Relaxed structures: Fd-3m Ge(110) on F-43m TiNiSn(110)

1 cell of Ge(110) on 1 of TiNiSn(110), with [1-10] along [1-10]; the film is strained by +4.2% and +4.2% in the plane and −1.9% along its normal. The learned potential PET-MAD placed the film on the substrate, for up to three pairs of terminations. DFT then relaxed up to 6 Å on each side of the interface, with the rest of the substrate held and the rest of the film rigid, and the same atoms of each slab alone.

The interface (Ge22H2Ni11Sn11Ti11), relaxed in r2SCAN+rVV10:
57
Lattice="4.1671 0 0 0 5.8931 0 0 0 57.6" pbc="T T F"
Sn 0.001 2.871 6.855
Ni 2.085 4.353 7.13
Ti 0.001 5.792 7.142
Ti 2.086 2.945 9.047
Sn 2.084 0.012 9.117
Ni 0 1.463 9.078
Ti 0.001 0.003 11.176
Sn 0 2.948 11.154
Ni 2.084 4.418 11.173
Sn 2.084 0 13.239
Ni 0 1.473 13.239
Ti 2.084 2.947 13.239
Ti 0 0 15.322
Sn 0 2.947 15.322
Ni 2.084 4.42 15.322
Sn 2.084 0 17.406
Ni 0 1.473 17.406
Ti 2.084 2.947 17.406
Ti 0 0 19.489
Sn 0 2.947 19.489
Ni 2.084 4.42 19.489
Sn 2.084 0 21.573
Ni 0 1.473 21.573
Ti 2.084 2.947 21.573
Ni 2.083 4.413 23.643
Ti 4.166 5.884 23.642
Sn 4.166 2.939 23.661
Sn 2.082 0.013 25.695
Ti 2.082 2.944 25.75
Ni 4.166 1.47 25.756
Ni 2.081 4.471 27.748
Sn 4.165 2.97 27.837
Ti 4.164 5.855 27.785
Ge 2.08 5.64 29.751
Ge 4.164 1.297 29.997
Ge 2.079 4.261 31.801
Ge 4.162 2.836 31.9
Ge 4.161 1.283 33.829
Ge 2.077 5.732 33.803
Ge 4.16 2.8 35.789
Ge 2.077 4.233 35.789
Ge 4.161 1.286 37.751
Ge 2.076 5.746 37.75
Ge 4.16 2.8 39.712
Ge 2.077 4.233 39.712
Ge 4.161 1.286 41.673
Ge 2.076 5.746 41.673
Ge 4.16 2.8 43.635
Ge 2.077 4.233 43.635
Ge 4.164 1.292 45.602
Ge 2.078 5.742 45.602
Ge 0 2.808 47.565
Ge 2.082 4.226 47.564
Ge 4.166 1.248 49.458
Ge 2.082 5.788 49.456
H 4.166 2.061 50.768
H 2.086 4.97 50.762

The strained slab of Fd-3m Ge(110) alone (Ge22H2), relaxed in r2SCAN+rVV10:
24
Lattice="4.1671 0 0 0 5.8931 0 0 0 34.56" pbc="T T F"
Ge 2.066 5.633 6.78
Ge 4.15 0.909 7.515
Ge 4.151 2.879 8.898
Ge 2.068 4.271 8.885
Ge 4.151 1.264 10.857
Ge 2.068 5.723 10.874
Ge 4.153 2.784 12.841
Ge 2.07 4.217 12.842
Ge 4.153 1.271 14.803
Ge 2.069 5.73 14.803
Ge 4.153 2.784 16.764
Ge 2.07 4.217 16.765
Ge 4.153 1.271 18.726
Ge 2.069 5.73 18.726
Ge 4.153 2.784 20.687
Ge 2.07 4.217 20.687
Ge 4.157 1.276 22.655
Ge 2.071 5.726 22.654
Ge 4.16 2.792 24.618
Ge 2.075 4.21 24.617
Ge 4.158 1.232 26.51
Ge 2.075 5.773 26.508
H 4.159 2.046 27.82
H 2.078 4.954 27.815
